Relaxed structures from a DFT study of an interstitial O2 molecule in amorphous In-Ga oxide (In:Ga = 2:1)

They can include metastable forms and reference structures, such as a clean host or a free molecule. Learned potentials proposed many of the starting structures, and made any amorphous part.

A periodic cell (Ga24In48O110, net moment 2 μB), relaxed in r2SCAN:
182
Lattice="13.1928 0 0 0 13.1928 0 0 0 13.1928" pbc="T T T"
O 9.304 3.263 0.129
O 12.388 8.066 0.15
O 4.622 10.532 0.075
In 1.175 6.854 0.189
O 3.976 2.788 0.251
In 8.325 9.245 0.346
In 11.325 12.198 0.284
In 4.675 7.152 0.383
Ga 0.324 1.697 0.479
O 6.625 2.639 0.614
In 3.257 11.99 0.68
In 8.092 12.333 0.735
O 9.624 0.541 0.823
O 6.619 8.043 0.85
In 0.532 9.683 0.81
Ga 10.906 7.099 0.913
O 1.752 0.32 1.108
Ga 10.731 4.217 1.205
Ga 5.235 3.682 1.335
O 5.507 5.43 1.271
In 7.496 6.125 1.302
O 4.638 0.31 1.428
O 12.331 0.656 1.529
O 1.42 2.936 1.491
O 7.21 10.696 1.623
O 9.638 5.802 1.667
In 8.376 2.149 1.8
O 3.829 8.27 1.859
In 5.355 9.679 1.86
O 1.891 10.876 1.879
O 12.171 10.945 1.855
O 12.237 5.124 2.11
O 1.052 7.771 2.145
In 3.067 1.652 2.232
O 9.153 8.903 2.224
O 10.337 2.81 2.376
O 7.383 0.287 2.46
Ga 0.431 4.024 2.596
O 11.322 7.667 2.682
In 0.518 12.544 2.653
O 4.319 11.347 2.819
O 4.347 3.221 2.914
In 10.89 9.785 3.016
Ga 5.625 12.762 2.978
Ga 11.439 1.553 3.186
O 7.346 3.175 3.316
O 7.435 6.403 3.327
O 1.531 5.21 3.483
In 12.964 6.723 3.625
In 2.686 7.741 3.577
O 12.796 2.79 3.678
In 9.589 6.483 3.693
In 7.968 9.83 3.746
O 6.022 8.94 3.841
Ga 2.758 10.887 3.81
O 9.486 11.283 3.77
O 2.139 0.817 3.959
O 4.835 0.874 4.048
O 4.216 6.391 4.02
Ga 5.931 7.037 4.127
O 12.394 0.193 4.174
Ga 5.789 2.513 4.232
O 1.062 11.381 4.334
O 6.602 11.712 4.286
O 9.815 1.362 4.38
In 8.369 12.947 4.424
In 3.314 4.555 4.519
O 9.549 4.561 4.475
Ga 8.608 2.962 4.727
O 3.251 9.381 4.75
O 11.847 9.668 4.84
O 9.095 8.129 4.889
O 1.081 7.513 5.092
In 0.621 1.843 5.238
O 11.45 6.423 5.161
Ga 3.426 0.397 5.308
O 7.156 1.601 5.269
O 5.223 3.924 5.253
In 5.425 10.393 5.46
In 12.466 11.542 5.451
O 3.588 11.755 5.474
O 2.312 3.15 5.69
In 10.987 4.474 5.929
O 6.379 6.911 5.937
O 7.444 9.722 6.097
In 10.838 8.338 6.162
O 12.121 2.664 6.342
Ga 7.843 7.925 6.345
In 10.389 1.129 6.541
O 9.275 2.995 6.479
O 8.732 12.911 6.557
O 4.353 1.184 6.714
O 1.701 0.768 6.775
In 5.516 5.11 6.876
O 3.608 6.04 6.924
Ga 0.845 7.544 6.896
In 2.533 10.528 6.942
O 11.864 12.93 6.873
In 6.431 0.719 7.005
Ga 2.921 2.301 7.314
O 4.576 9.71 7.259
O 10.396 10.176 7.269
O 0.498 11.001 7.263
O 6.328 11.837 7.287
O 9.221 7.535 7.501
In 8.455 11.038 7.493
O 12.368 8.114 7.657
O 0.727 5.933 7.804
O 7.224 4.747 7.928
In 4.102 7.784 7.932
O 2.066 8.615 7.89
O 4.145 3.677 7.991
O 11.049 4.756 7.972
In 0.379 12.968 8.133
O 1.425 3.122 8.393
In 12.255 3.078 8.44
In 8.679 3.271 8.468
In 2.449 5.001 8.49
In 12.031 10.11 8.524
Ga 5.152 11.167 8.54
O 3.388 11.778 8.516
O 7.112 1.782 8.64
O 10.298 1.859 8.601
O 5.918 7.159 8.725
In 12.229 6.113 9.07
Ga 9.3 8.203 9.22
O 8.083 9.71 9.158
O 12.773 1.316 9.363
O 3.369 1.485 9.536
Ga 7.029 5.705 9.493
O 12.065 11.959 9.587
O 3.058 6.808 9.678
In 4.812 3.047 9.832
O 8.938 12.287 9.855
O 5.569 12.605 9.862
In 10.726 0.384 9.988
O 5.145 10.009 9.986
Ga 3.483 12.901 10.017
O 10.603 7.018 10.052
O 1.475 12.757 10.145
In 1.402 1.93 10.166
O 12.517 4.221 10.24
O 8.501 4.459 10.222
O 8.036 7.156 10.248
O 10.412 9.587 10.25
O 0.13 9.739 10.209
In 7.387 0.538 10.345
In 1.632 8.232 10.321
In 6.416 8.475 10.377
O 5.639 4.911 10.469
O 3.082 4.202 10.62
O 0.031 7.007 10.713
O 2.873 10.248 10.712
Ga 8.949 10.669 10.792
Ga 0.203 11.554 10.85
Ga 4.106 5.919 10.992
O 9.008 1.689 11.204
O 6.11 2.158 11.163
In 11.724 8.381 11.383
In 9.381 6.043 11.537
O 5.04 7.439 11.575
In 5.603 11.28 11.642
O 7.42 9.958 11.71
O 2.384 10.73 11.729
O 11.434 0.458 11.939
In 7.66 3.444 11.945
O 3.887 12.88 11.901
Ga 12.407 4.351 12.029
O 1.203 2.223 12.127
O 6.834 12.899 12.364
O 1.724 8.594 12.473
O 7.707 5.439 12.592
O 13.02 11.239 12.588
Ga 10.278 1.765 12.658
In 2.409 3.885 12.666
O 11.073 5.466 12.748
O 3.158 5.912 12.745
In 5.254 1.158 12.803
O 9.786 7.867 12.752
O 9.547 11.097 12.777
O 0.662 4.962 12.941
O 11.903 2.898 13.15

A periodic cell (Ga24In48O110, net moment 2 μB), relaxed in HSE06:
182
Lattice="13.1928 0 0 0 13.1928 0 0 0 13.1928" pbc="T T T"
O 12.384 8.019 0.139
O 4.657 10.607 0.099
O 9.29 3.252 0.178
In 1.233 6.844 0.244
In 11.259 12.192 0.15
O 3.975 2.809 0.263
In 8.308 9.222 0.333
In 4.699 7.12 0.443
Ga 0.34 1.69 0.456
In 0.45 9.729 0.492
O 6.616 2.632 0.64
In 3.26 12.017 0.712
In 8.069 12.306 0.74
O 9.589 0.511 0.769
Ga 10.89 7.06 0.926
O 6.626 8.021 0.869
O 1.8 0.339 1.203
Ga 10.722 4.142 1.246
O 12.343 0.571 1.307
O 5.529 5.414 1.326
In 7.508 6.109 1.336
Ga 5.222 3.671 1.366
O 4.644 0.342 1.47
O 1.395 2.938 1.479
O 7.211 10.658 1.623
O 1.752 10.848 1.588
O 12.076 10.817 1.623
O 9.634 5.756 1.691
In 8.365 2.107 1.805
O 3.844 8.296 1.867
In 5.335 9.706 1.866
O 12.205 4.961 2.194
O 1.132 7.503 2.212
O 9.178 8.856 2.18
In 3.04 1.662 2.313
O 10.356 2.673 2.373
In 0.39 12.355 2.409
O 7.4 0.251 2.475
Ga 0.354 3.834 2.697
O 11.349 7.599 2.681
O 4.235 11.384 2.808
O 4.34 3.221 2.946
In 10.898 9.767 2.956
Ga 5.616 12.786 3.003
Ga 11.388 1.354 3.174
O 7.368 3.139 3.332
O 7.438 6.422 3.35
In 12.991 6.608 3.636
In 2.7 7.825 3.598
O 12.84 2.44 3.687
O 1.388 4.942 3.719
In 9.612 6.455 3.696
In 7.962 9.747 3.693
O 11.999 12.888 3.733
O 9.422 11.194 3.751
O 6.009 8.941 3.855
O 4.184 6.412 4.024
Ga 2.83 11.004 3.975
O 4.875 0.883 4.102
Ga 5.917 7.027 4.144
O 2.218 1.078 4.161
O 1.117 11.514 4.181
Ga 5.816 2.518 4.269
O 6.566 11.706 4.282
O 9.799 1.323 4.426
In 8.386 12.881 4.428
O 9.572 4.534 4.468
In 3.321 4.574 4.567
Ga 8.635 2.929 4.732
O 3.25 9.431 4.803
O 11.871 9.681 4.764
O 9.103 8.108 4.87
O 1.098 7.484 5.071
O 11.447 6.427 5.168
O 7.183 1.595 5.302
O 5.249 3.953 5.258
In 12.503 11.563 5.322
Ga 3.476 0.48 5.404
In 0.776 2.125 5.415
In 5.485 10.402 5.521
O 3.602 11.821 5.566
O 2.401 3.339 5.962
In 10.948 4.522 5.972
O 6.382 6.907 5.95
In 10.854 8.383 6.102
O 7.466 9.706 6.105
Ga 7.86 7.908 6.325
O 12.2 2.839 6.371
In 10.384 1.143 6.541
O 9.292 3.004 6.49
O 8.794 12.867 6.55
O 12.064 13.165 6.574
O 4.442 1.231 6.789
O 1.789 0.87 6.867
In 5.527 5.095 6.904
O 3.639 6.051 6.938
Ga 0.851 7.536 6.865
In 6.494 0.721 7.038
In 2.563 10.545 7.036
O 0.525 11.066 7.149
O 10.464 10.23 7.203
O 4.597 9.721 7.287
O 6.368 11.838 7.301
Ga 3.025 2.305 7.492
O 9.242 7.585 7.484
In 8.499 11.005 7.469
O 12.369 8.124 7.588
O 0.704 5.955 7.814
O 2.085 8.603 7.846
In 4.11 7.787 7.935
O 7.227 4.769 7.96
O 10.967 4.766 8.006
In 0.373 13.026 8.033
O 4.2 3.733 8.103
In 2.439 5.022 8.447
In 12.25 3.125 8.476
O 1.427 3.17 8.504
In 8.697 3.299 8.484
In 12.088 10.091 8.456
O 7.23 1.748 8.644
O 10.312 1.86 8.578
Ga 5.199 11.185 8.569
O 3.426 11.764 8.579
O 5.89 7.177 8.771
In 12.165 6.136 9.03
Ga 9.267 8.192 9.22
O 8.145 9.741 9.154
O 12.765 1.329 9.315
O 12.07 11.997 9.412
O 3.376 1.534 9.52
Ga 6.999 5.711 9.526
O 3.027 6.814 9.682
In 10.718 0.374 9.93
O 8.946 12.308 9.904
O 5.588 12.641 9.872
In 4.759 3.13 9.973
O 10.519 6.985 10.044
O 0.334 9.867 9.981
O 5.21 10.044 10.007
Ga 3.53 12.952 10.018
O 1.495 12.825 10.089
In 1.374 1.892 10.175
O 12.42 4.275 10.245
O 8.467 4.463 10.245
O 10.461 9.588 10.245
O 7.997 7.171 10.269
In 1.58 8.219 10.26
In 7.397 0.564 10.373
In 6.369 8.454 10.443
O 5.623 4.972 10.543
O 13.106 7.12 10.597
O 3.075 4.249 10.699
Ga 0.214 11.601 10.681
Ga 8.96 10.659 10.783
O 2.964 10.214 10.906
Ga 4.055 5.956 11.037
O 8.958 1.759 11.223
O 6.092 2.17 11.185
In 11.586 8.295 11.419
In 9.342 6.012 11.546
O 4.972 7.477 11.632
O 7.423 9.934 11.704
O 2.359 10.825 11.731
In 5.626 11.305 11.65
O 11.366 0.481 11.853
O 3.894 12.921 11.904
In 7.653 3.436 11.979
Ga 12.37 4.379 12.037
O 1.227 2.204 12.126
O 1.672 8.53 12.383
O 12.889 11.235 12.362
O 6.826 12.913 12.384
Ga 10.256 1.774 12.642
O 7.703 5.422 12.63
In 2.384 3.886 12.708
O 9.501 11.077 12.748
In 5.245 1.17 12.836
O 11.045 5.484 12.768
O 3.167 5.906 12.829
O 9.775 7.843 12.753
O 0.66 5.007 12.855
O 11.88 2.909 13.124

A periodic cell (Ga24In48O110, charge -1, net moment 1 μB), relaxed in r2SCAN:
182
Lattice="13.1928 0 0 0 13.1928 0 0 0 13.1928" pbc="T T T"
O 9.312 3.256 0.124
O 4.699 10.586 0.133
In 8.195 9.264 0.243
O 3.992 2.722 0.273
O 12.113 8.181 0.32
In 11.303 12.172 0.309
In 4.601 7.106 0.4
Ga 0.333 1.682 0.458
In 3.157 11.948 0.501
O 6.641 2.607 0.622
In 0.506 6.694 0.553
In 8.072 12.326 0.736
O 9.622 0.543 0.852
O 6.587 8.02 0.881
In 0.55 9.676 0.885
O 1.707 0.295 1.055
Ga 10.755 4.317 1.084
Ga 10.513 7.571 1.167
Ga 5.247 3.659 1.323
In 7.48 6.104 1.281
O 4.585 0.21 1.407
O 5.503 5.415 1.355
O 1.434 2.922 1.494
O 12.324 0.686 1.575
O 9.677 5.891 1.658
O 7.256 10.633 1.667
In 8.434 2.169 1.814
O 3.807 8.225 1.896
In 5.328 9.648 1.877
O 1.938 10.891 1.911
O 12.204 10.999 1.939
O 12.424 5.254 1.975
O 9.366 8.942 1.972
In 3.079 1.608 2.181
O 0.91 7.844 2.33
O 7.37 0.278 2.439
O 10.408 2.953 2.351
Ga 0.5 4.041 2.601
In 0.531 12.584 2.686
O 4.363 3.182 2.906
O 11.268 7.686 2.934
O 4.402 11.259 2.931
Ga 5.615 12.725 2.962
In 10.976 9.842 3.135
Ga 11.465 1.632 3.158
O 7.364 3.149 3.323
O 7.472 6.413 3.305
O 1.602 5.24 3.469
In 2.657 7.689 3.614
O 12.804 2.884 3.703
In 7.991 9.803 3.682
O 9.487 11.248 3.718
In 9.578 6.408 3.776
In 12.933 6.714 3.771
O 6.066 8.902 3.835
Ga 2.756 10.861 3.78
O 2.129 0.772 3.891
O 4.836 0.846 4.027
O 4.235 6.381 4.057
Ga 5.952 7.007 4.126
O 12.414 0.273 4.235
Ga 5.791 2.479 4.221
O 9.814 1.373 4.308
O 1.065 11.382 4.339
O 6.653 11.702 4.269
In 8.384 12.934 4.395
In 3.37 4.513 4.482
O 9.515 4.524 4.559
O 3.209 9.356 4.742
Ga 8.59 2.912 4.763
O 9.109 8.165 4.836
O 11.882 9.716 4.966
In 0.626 1.83 5.223
O 5.279 3.919 5.24
O 1.09 7.441 5.172
Ga 3.398 0.369 5.281
O 7.165 1.567 5.27
O 11.419 6.366 5.271
In 5.439 10.4 5.407
In 12.56 11.586 5.538
O 3.592 11.735 5.457
O 2.374 3.07 5.597
O 6.439 6.87 5.919
In 10.949 4.435 6.021
O 7.474 9.733 6.075
In 10.845 8.341 6.204
O 12.111 2.636 6.328
Ga 7.855 7.946 6.314
In 10.44 1.078 6.529
O 9.291 2.909 6.51
O 8.821 12.862 6.497
O 1.728 0.711 6.712
O 4.372 1.162 6.66
In 5.53 5.104 6.888
In 2.566 10.478 6.898
In 6.41 0.704 7.005
O 3.632 6.031 6.974
Ga 0.868 7.526 6.969
O 11.931 12.931 6.977
O 4.635 9.682 7.199
Ga 2.943 2.261 7.273
O 0.542 10.971 7.302
O 6.37 11.832 7.26
O 10.412 10.129 7.367
O 9.222 7.508 7.466
In 8.482 11.027 7.489
O 12.376 8.078 7.691
O 2.117 8.609 7.813
O 7.261 4.692 7.902
O 0.743 5.915 7.864
O 4.176 3.633 7.957
In 4.075 7.803 7.987
O 11.051 4.685 8.065
O 1.43 3.114 8.213
In 0.507 12.92 8.224
In 12.282 2.993 8.42
In 8.702 3.195 8.504
In 2.478 4.973 8.497
Ga 5.167 11.139 8.493
O 3.405 11.739 8.47
O 7.129 1.73 8.643
O 10.348 1.785 8.632
In 12.103 10.051 8.578
O 5.88 7.078 8.727
In 12.271 6.069 9.131
O 8.086 9.664 9.126
Ga 9.323 8.173 9.2
O 12.894 1.291 9.404
O 3.332 1.401 9.405
Ga 7.052 5.646 9.465
O 12.18 11.859 9.659
In 4.786 2.951 9.8
O 3.044 6.777 9.753
O 8.987 12.261 9.813
O 5.622 12.536 9.829
O 5.095 9.935 9.893
In 10.855 0.272 9.957
O 10.601 6.981 10.032
Ga 3.401 12.838 9.987
In 1.48 2.19 10.132
O 12.759 4.112 10.181
O 8.485 4.411 10.223
O 8.039 7.105 10.202
O 1.506 12.619 10.158
In 6.451 8.477 10.289
O 10.397 9.548 10.274
O 0.147 9.572 10.293
In 7.399 0.475 10.352
O 5.616 4.846 10.399
O 2.943 3.937 10.506
In 1.675 8.11 10.73
O 13.151 6.934 10.849
Ga 8.963 10.664 10.777
Ga 0.356 11.359 10.937
Ga 4.266 5.99 10.958
O 8.947 1.68 11.234
O 6.081 2.112 11.156
O 2.958 9.925 11.284
In 11.669 8.341 11.439
In 9.378 5.995 11.531
O 5.129 7.501 11.606
O 7.381 9.983 11.63
In 5.51 11.216 11.57
O 3.908 12.874 11.834
O 11.385 0.412 11.948
In 7.65 3.384 11.946
O 2.141 10.734 11.937
Ga 12.466 4.237 11.954
O 1.257 2.174 12.127
O 6.816 12.836 12.357
Ga 10.266 1.743 12.643
In 2.467 3.863 12.632
O 11.084 5.304 12.597
O 7.686 5.388 12.587
O 3.425 5.71 12.594
O 12.892 11.114 12.626
O 9.631 7.84 12.674
In 5.271 1.096 12.815
O 0.725 4.931 12.822
O 1.565 8.247 12.836
O 9.501 11.107 12.754
O 11.938 2.827 13.104

A periodic cell (Ga24In48O110, charge -1, net moment 1 μB), relaxed in HSE06:
182
Lattice="13.1928 0 0 0 13.1928 0 0 0 13.1928" pbc="T T T"
O 9.302 3.246 0.148
O 4.706 10.603 0.132
In 8.203 9.258 0.248
O 3.987 2.735 0.258
O 12.101 8.172 0.316
In 11.296 12.166 0.294
In 4.646 7.074 0.403
Ga 0.33 1.694 0.454
In 3.167 11.952 0.508
O 6.642 2.593 0.627
In 0.491 6.699 0.57
In 8.066 12.314 0.748
O 9.603 0.539 0.855
O 6.611 8.005 0.884
In 0.534 9.685 0.867
O 1.706 0.296 1.055
Ga 10.744 4.306 1.082
Ga 10.511 7.571 1.177
Ga 5.249 3.642 1.317
In 7.502 6.099 1.276
O 4.576 0.228 1.411
O 5.534 5.392 1.352
O 1.428 2.921 1.494
O 12.323 0.68 1.557
O 9.687 5.89 1.673
O 7.248 10.617 1.66
In 8.429 2.15 1.82
O 3.835 8.196 1.875
In 5.32 9.642 1.862
O 1.929 10.888 1.88
O 12.191 10.991 1.921
O 12.425 5.255 1.978
O 9.368 8.938 1.972
In 3.065 1.605 2.169
O 0.922 7.828 2.33
O 10.405 2.937 2.352
O 7.368 0.253 2.456
Ga 0.494 4.041 2.602
In 0.523 12.579 2.656
O 4.369 3.154 2.895
O 11.273 7.702 2.941
O 4.392 11.261 2.908
Ga 5.61 12.717 2.97
In 10.964 9.855 3.132
Ga 11.468 1.625 3.156
O 7.379 3.103 3.347
O 7.481 6.388 3.299
O 1.613 5.225 3.456
In 2.677 7.674 3.594
O 12.806 2.875 3.697
In 7.979 9.79 3.67
O 9.454 11.234 3.695
In 9.582 6.396 3.785
In 12.935 6.73 3.768
O 6.076 8.878 3.812
Ga 2.752 10.851 3.768
O 2.142 0.78 3.891
O 4.853 0.83 4.051
O 4.239 6.358 4.053
Ga 5.96 6.982 4.116
O 12.434 0.271 4.21
Ga 5.807 2.454 4.239
O 9.815 1.355 4.319
O 1.057 11.374 4.292
O 6.631 11.676 4.281
In 3.375 4.481 4.428
In 8.371 12.911 4.411
O 9.52 4.516 4.576
O 3.271 9.343 4.674
Ga 8.613 2.889 4.774
O 9.107 8.153 4.834
O 11.836 9.764 4.974
In 0.624 1.83 5.213
O 5.259 3.895 5.237
O 1.103 7.438 5.154
Ga 3.396 0.362 5.277
O 7.17 1.548 5.309
O 11.421 6.362 5.256
In 5.403 10.345 5.37
In 12.596 11.599 5.526
O 3.563 11.723 5.458
O 2.362 3.083 5.578
O 6.443 6.847 5.908
In 10.963 4.431 6.015
O 7.448 9.712 6.072
In 10.84 8.347 6.199
O 12.111 2.635 6.328
Ga 7.85 7.933 6.304
In 10.438 1.068 6.54
O 9.302 2.903 6.526
O 8.886 12.807 6.469
O 1.711 0.732 6.714
O 4.343 1.158 6.67
In 5.516 5.084 6.873
O 11.953 12.943 6.948
In 6.366 0.714 7.027
O 3.663 6.045 7.026
Ga 0.885 7.551 6.953
In 2.594 10.535 6.972
Ga 2.922 2.291 7.247
O 4.645 9.711 7.205
O 0.559 10.999 7.3
O 6.413 11.859 7.301
O 10.398 10.092 7.406
O 9.216 7.518 7.459
In 8.475 11.001 7.459
O 12.392 8.107 7.652
O 2.146 8.636 7.766
O 7.231 4.687 7.903
O 0.77 5.969 7.896
O 4.164 3.622 7.966
O 11.101 4.7 8.04
In 4.088 7.828 7.996
O 1.429 3.145 8.207
In 0.491 12.943 8.223
In 12.268 2.991 8.419
In 8.672 3.181 8.501
In 2.486 4.995 8.501
Ga 5.211 11.162 8.52
O 3.454 11.771 8.497
O 7.156 1.7 8.641
O 10.35 1.783 8.643
In 12.114 10.056 8.563
O 5.884 7.122 8.744
In 12.282 6.069 9.131
O 8.101 9.684 9.134
Ga 9.326 8.186 9.19
O 12.905 1.307 9.404
O 3.31 1.416 9.468
Ga 7.036 5.658 9.455
O 12.17 11.861 9.642
In 4.742 2.977 9.831
O 3.036 6.823 9.771
O 5.129 9.957 9.911
O 9.003 12.284 9.878
O 5.655 12.547 9.864
In 10.853 0.269 9.962
O 10.599 6.976 10.016
Ga 3.375 12.852 10.017
In 1.464 2.242 10.126
O 1.493 12.583 10.132
O 12.747 4.109 10.185
O 8.465 4.408 10.21
O 8.041 7.108 10.191
In 6.465 8.49 10.303
O 10.394 9.538 10.3
O 0.142 9.568 10.275
In 7.403 0.484 10.37
O 5.583 4.872 10.371
O 2.91 3.968 10.5
O 13.128 6.941 10.845
In 1.645 8.104 10.752
Ga 8.968 10.665 10.78
Ga 0.342 11.346 10.921
Ga 4.269 6.035 10.954
O 6.066 2.136 11.157
O 8.926 1.702 11.254
O 2.935 9.912 11.293
In 11.645 8.32 11.443
In 9.37 5.995 11.512
O 5.162 7.507 11.624
O 7.397 9.986 11.644
In 5.53 11.231 11.582
O 3.908 12.873 11.847
O 11.359 0.415 11.948
In 7.657 3.38 11.95
O 2.151 10.726 11.929
Ga 12.465 4.244 11.961
O 1.25 2.201 12.123
O 6.814 12.851 12.383
In 2.463 3.884 12.628
O 11.061 5.285 12.588
O 7.707 5.372 12.59
O 3.448 5.712 12.589
O 12.884 11.119 12.612
Ga 10.25 1.74 12.655
O 9.625 7.823 12.682
In 5.267 1.101 12.813
O 0.724 4.95 12.823
O 1.521 8.25 12.838
O 9.501 11.108 12.786
O 11.932 2.83 13.103

A periodic cell (Ga24In48O110, charge -2), relaxed in r2SCAN:
182
Lattice="13.1928 0 0 0 13.1928 0 0 0 13.1928" pbc="T T T"
O 9.282 3.231 0.13
O 4.608 10.55 0.11
O 3.952 2.762 0.242
O 12.375 8.033 0.159
In 8.276 9.247 0.341
In 11.249 12.111 0.264
In 4.599 7.175 0.375
In 3.084 11.954 0.414
Ga 0.288 1.673 0.456
O 6.598 2.63 0.618
In 8.014 12.329 0.714
O 9.583 0.506 0.826
In 0.58 9.654 0.837
Ga 10.876 7.108 0.899
O 6.58 8.049 0.853
O 1.655 0.308 1.028
Ga 10.692 4.218 1.21
O 5.477 5.427 1.221
Ga 5.206 3.68 1.316
In 7.465 6.139 1.261
O 4.536 0.222 1.403
O 12.277 0.647 1.537
O 1.399 2.897 1.476
O 9.611 5.795 1.665
O 7.197 10.692 1.654
In 8.348 2.14 1.802
O 3.849 8.248 1.915
In 5.335 9.688 1.868
O 1.911 10.917 1.898
O 12.199 10.961 1.861
O 12.204 5.101 2.123
O 1.026 7.755 2.136
In 3.046 1.613 2.172
O 9.147 8.939 2.22
O 7.339 0.296 2.443
O 10.304 2.813 2.383
Ga 0.426 4.017 2.559
O 11.292 7.663 2.671
In 0.492 12.568 2.654
O 4.328 3.204 2.894
In 10.896 9.787 3.007
O 4.399 11.271 2.957
Ga 5.593 12.744 2.955
Ga 11.424 1.559 3.176
O 7.342 3.171 3.329
O 7.416 6.399 3.292
O 1.54 5.186 3.446
In 12.951 6.716 3.591
In 2.649 7.724 3.578
O 12.785 2.793 3.659
In 9.568 6.482 3.684
In 7.977 9.851 3.753
Ga 2.728 10.892 3.764
O 9.509 11.305 3.776
O 2.116 0.83 3.916
O 6.036 8.934 3.853
O 4.831 0.874 4.027
O 4.208 6.396 4.057
Ga 5.931 7.041 4.13
O 12.371 0.217 4.192
Ga 5.78 2.508 4.235
O 1.039 11.412 4.325
O 6.64 11.741 4.289
O 9.8 1.383 4.394
In 8.374 12.962 4.43
In 3.315 4.535 4.474
O 9.531 4.578 4.515
Ga 8.601 2.975 4.749
O 3.163 9.389 4.736
O 11.852 9.672 4.829
O 9.109 8.13 4.885
O 11.438 6.433 5.138
O 1.066 7.445 5.096
In 0.599 1.874 5.231
O 5.22 3.935 5.243
Ga 3.396 0.407 5.274
O 7.146 1.617 5.293
In 5.405 10.426 5.386
In 12.446 11.558 5.441
O 3.56 11.775 5.443
O 2.304 3.16 5.671
O 6.44 6.881 5.921
In 10.959 4.531 5.994
O 7.468 9.732 6.08
In 10.866 8.329 6.159
Ga 7.867 7.941 6.349
O 12.103 2.698 6.353
O 9.27 3.02 6.512
In 10.391 1.159 6.559
O 8.741 12.925 6.563
O 1.672 0.793 6.749
O 4.333 1.209 6.661
In 5.517 5.13 6.879
Ga 0.889 7.556 6.909
In 2.527 10.522 6.873
O 11.832 12.932 6.882
In 6.384 0.694 6.995
O 3.646 6.08 6.998
O 4.613 9.699 7.164
O 0.489 11.032 7.213
O 6.325 11.826 7.248
Ga 2.911 2.312 7.301
O 10.408 10.178 7.261
O 9.255 7.543 7.505
In 8.459 11.044 7.485
O 12.402 8.133 7.643
O 2.12 8.651 7.806
O 7.217 4.691 7.927
O 0.786 5.963 7.853
O 4.152 3.664 7.982
O 11.185 4.874 8.007
In 4.128 7.843 8.006
In 0.352 12.989 8.127
O 1.445 3.144 8.391
O 3.404 11.785 8.407
In 8.613 3.187 8.5
In 12.283 3.155 8.457
In 2.498 5.033 8.534
In 12.076 10.146 8.482
Ga 5.14 11.104 8.49
O 10.277 1.86 8.625
O 7.037 1.729 8.665
O 5.964 7.107 8.704
O 8.088 9.692 9.138
In 12.396 6.218 9.209
Ga 9.38 8.214 9.228
O 12.745 1.378 9.356
O 3.397 1.395 9.508
Ga 7.062 5.673 9.487
O 12.117 11.957 9.606
O 3.095 6.903 9.738
In 4.82 2.974 9.806
O 5.02 9.823 9.85
O 8.951 12.275 9.843
O 5.648 12.421 9.851
In 10.763 0.358 9.983
Ga 3.325 12.729 10.018
O 1.407 12.837 10.047
In 1.44 1.905 10.134
O 10.729 7.092 10.123
O 0.214 9.742 10.09
O 8.527 4.439 10.215
O 8.102 7.135 10.21
O 10.402 9.617 10.246
O 12.587 4.292 10.277
In 6.454 8.45 10.335
In 7.356 0.457 10.372
O 5.657 4.865 10.449
In 1.941 8.573 10.54
O 3.098 4.187 10.586
Ga 8.906 10.657 10.779
O 0.257 7.175 10.855
Ga 0.303 11.468 10.907
Ga 4.148 5.914 10.979
O 2.842 10.62 10.954
O 8.986 1.648 11.214
O 6.117 2.131 11.175
In 11.881 8.627 11.397
In 9.43 6.074 11.527
O 5.121 7.398 11.592
In 5.424 11.159 11.559
O 7.357 9.935 11.674
O 3.897 12.96 11.835
In 7.656 3.435 11.933
O 11.427 0.411 11.965
O 1.881 11.103 11.976
O 1.148 2.251 12.087
Ga 12.403 4.292 12.06
O 6.76 12.831 12.35
O 12.542 10.79 12.408
In 2.405 3.874 12.631
O 7.743 5.431 12.567
Ga 10.248 1.716 12.667
O 3.156 5.886 12.684
O 1.895 8.603 12.679
In 5.242 1.114 12.808
O 11.068 5.426 12.765
O 9.725 7.86 12.79
O 9.443 11.084 12.771
O 0.643 4.896 13.013
O 11.871 2.849 13.149
In 1.06 6.841 13.179
